Relaxed point defects in CuI (R3m)

Each is one defect in a periodic cell, named by the atoms that it adds and removes. Nearby atoms may have rearranged, and its site needn't be the most stable one. Unless it was free, the lattice is the bulk crystal's, which may come from another functional.

Te in place of one I atom (Cu24I23Te, charge -1), loosely relaxed in r2SCAN:
48
Lattice="0 9.8636 3.4339 8.5422 -4.9318 3.4339 4.2711 7.3977 -10.3016" pbc="T T T"
Cu 6.522 8.734 -8.16
I 4.296 7.437 -7.56
I 10.553 3.774 -7.42
I 8.541 7.254 -7.421
I 6.29 11.198 -7.37
I 4.288 14.668 -7.422
Cu 2.216 3.618 -5.075
Cu 6.496 3.763 -4.682
Cu 10.579 3.75 -4.742
Cu 8.565 7.288 -4.735
Cu 6.192 11.23 -4.674
Cu 10.782 11.158 -4.732
Cu 4.115 14.671 -4.67
I 8.512 9.889 -4.165
I 8.542 2.313 -4.005
I 4.315 2.443 -3.96
I 2.318 6.185 -3.963
I 10.803 6.217 -3.982
I 6.28 6.259 -3.972
I 4.237 9.748 -3.947
I 6.467 13.656 -3.915
Cu 8.543 4.923 -3.544
Cu 3.993 12.477 -3.378
Cu 8.613 2.316 -1.36
Cu 2.214 6.218 -1.314
Cu 6.324 6.177 -1.316
Cu 4.31 9.777 -1.302
Cu 10.698 6.351 -1.219
I 8.529 4.865 -0.677
Te 10.418 8.782 -0.657
I 6.363 1.245 -0.517
I 2.29 1.302 -0.527
I 4.269 4.781 -0.511
I 2.026 8.703 -0.54
I 6.551 8.66 -0.545
Cu 8.669 -0.091 -0.399
Cu 4.289 7.401 -0.188
Cu 8.562 -2.579 2.13
Cu 6.334 1.267 2.149
Cu 6.549 8.629 2.111
Cu 2.047 8.685 2.119
Cu 4.294 4.813 2.158
I 8.553 -0.016 2.792
I 4.296 7.394 2.77
I 6.555 3.759 2.883
I 8.597 7.198 2.907
Cu 4.292 2.464 3.335
Cu 8.559 4.934 6.774

Te in place of one I atom (Cu24I23Te, charge +1, atomic moments summing to 1.7 μB), loosely relaxed in r2SCAN:
48
Lattice="0 9.8636 3.4339 8.5422 -4.9318 3.4339 4.2711 7.3977 -10.3016" pbc="T T T"
Cu 6.507 8.71 -8.173
I 4.273 7.38 -7.546
I 10.554 3.781 -7.428
I 8.539 7.25 -7.419
I 6.293 11.174 -7.398
I 4.273 14.645 -7.433
Cu 10.572 3.742 -4.76
Cu 6.492 3.753 -4.753
Cu 8.548 7.287 -4.751
Cu 6.345 11.115 -4.706
Cu 10.773 11.173 -4.74
Cu 4.208 14.647 -4.75
I 4.267 2.464 -4.116
I 8.569 9.849 -4.073
I 8.533 2.308 -3.994
I 2.249 6.216 -3.97
I 6.28 6.233 -3.99
I 10.81 6.22 -3.985
I 4.275 9.707 -3.987
I 6.539 13.614 -3.992
Cu 8.545 4.92 -3.552
Cu 4.226 12.34 -3.574
Cu 10.56 -1.213 -1.379
Cu 8.546 2.359 -1.318
Cu 2.235 6.238 -1.285
Cu 6.303 6.215 -1.315
Cu 10.76 6.307 -1.298
Cu 4.298 9.761 -1.303
I 8.555 4.942 -0.68
I 4.272 4.785 -0.555
I 2.268 1.301 -0.549
I 6.28 1.315 -0.544
I 2.023 8.714 -0.546
I 6.548 8.697 -0.545
Te 10.593 8.693 -0.5
Cu 8.535 -0.009 -0.061
Cu 4.29 7.398 -0.087
Cu 8.562 -2.573 2.124
Cu 6.315 1.286 2.124
Cu 4.291 4.818 2.124
Cu 2.052 8.684 2.122
Cu 6.496 8.706 2.131
I 8.544 0.001 2.786
I 4.279 7.394 2.762
I 6.546 3.768 2.89
I 8.522 7.246 2.897
Cu 4.292 2.467 3.337
Cu 8.551 4.927 6.752

Te in place of one I atom (Cu24I23Te, atomic moments summing to 0.8 μB), loosely relaxed in r2SCAN:
48
Lattice="0 9.8636 3.4339 8.5422 -4.9318 3.4339 4.2711 7.3977 -10.3016" pbc="T T T"
Cu 6.518 8.722 -8.17
I 4.293 7.41 -7.57
I 10.544 3.777 -7.419
I 8.542 7.251 -7.415
I 6.301 11.182 -7.379
I 4.284 14.653 -7.448
Cu 10.576 3.744 -4.751
Cu 4.162 14.64 -4.773
Cu 6.512 3.747 -4.75
Cu 8.559 7.269 -4.745
Cu 6.314 11.124 -4.665
Cu 10.781 11.17 -4.732
I 4.276 2.458 -4.111
I 8.565 9.848 -4.089
I 8.536 2.303 -3.99
I 2.256 6.206 -3.982
I 6.274 6.232 -3.99
I 10.803 6.217 -3.962
I 4.266 9.681 -3.996
I 6.516 13.631 -3.987
Cu 8.538 4.913 -3.555
Cu 4.216 12.337 -3.558
Cu 10.556 -1.232 -1.375
Cu 8.545 2.348 -1.317
Cu 2.234 6.249 -1.306
Cu 6.308 6.214 -1.317
Cu 10.771 6.34 -1.262
Cu 4.33 9.759 -1.336
I 8.545 4.923 -0.693
I 2.037 8.726 -0.554
I 2.274 1.31 -0.548
I 6.275 1.313 -0.547
I 4.264 4.791 -0.546
I 6.561 8.688 -0.541
Te 10.587 8.709 -0.491
Cu 8.543 -0.011 -0.103
Cu 4.288 7.403 -0.103
Cu 8.553 -2.584 2.135
Cu 6.31 1.285 2.121
Cu 4.293 4.822 2.129
Cu 2.051 8.69 2.124
Cu 6.501 8.705 2.134
I 8.543 0 2.771
I 4.283 7.401 2.756
I 6.548 3.768 2.892
I 8.509 7.234 2.915
Cu 4.292 2.466 3.336
Cu 8.553 4.926 6.759
